Relaxed structures: Li5BiO

In Li5BiO, every Bi atom was replaced by P, As or Sb. Each began in the structure of Li5BiO, and the atoms and the lattice relaxed within its symmetry.

Li5BiO (F-43m), unstable to distortion according to a learned potential, relaxed in PBE (VASP):
{"group": "F-43m", "cell": {"a": 7.928}, "sites": [["Bi", "4b", 0, 0, 0.5], ["Li", "4c", 0.25, 0.25, 0.25], ["Li", "16e", 0.1239, 0.1239, 0.8761], ["O", "4a", 0, 0, 0]]}

Li5PO (F-43m), unstable to distortion according to a learned potential, relaxed in PBE (VASP):
{"group": "F-43m", "cell": {"a": 7.465}, "sites": [["Li", "4c", 0.25, 0.25, 0.25], ["Li", "16e", 0.1284, 0.1284, 0.8716], ["O", "4a", 0, 0, 0], ["P", "4b", 0, 0, 0.5]]}

Li5AsO (F-43m), unstable to distortion according to a learned potential, relaxed in PBE (VASP):
{"group": "F-43m", "cell": {"a": 7.58}, "sites": [["As", "4b", 0, 0, 0.5], ["Li", "4c", 0.25, 0.25, 0.25], ["Li", "16e", 0.1273, 0.1273, 0.8727], ["O", "4a", 0, 0, 0]]}

Li5SbO (F-43m), unstable to distortion according to a learned potential, relaxed in PBE (VASP):
{"group": "F-43m", "cell": {"a": 7.801}, "sites": [["Li", "4c", 0.25, 0.25, 0.25], ["Li", "16e", 0.1251, 0.1251, 0.8749], ["O", "4a", 0, 0, 0], ["Sb", "4b", 0, 0, 0.5]]}

Li5SbO (F-43m), held on the lattice of Li5BiO, relaxed in PBE (VASP):
{"group": "F-43m", "cell": {"a": 7.929}, "sites": [["Li", "4c", 0.25, 0.25, 0.25], ["Li", "16e", 0.1238, 0.1238, 0.8762], ["O", "4a", 0, 0, 0], ["Sb", "4b", 0, 0, 0.5]]}
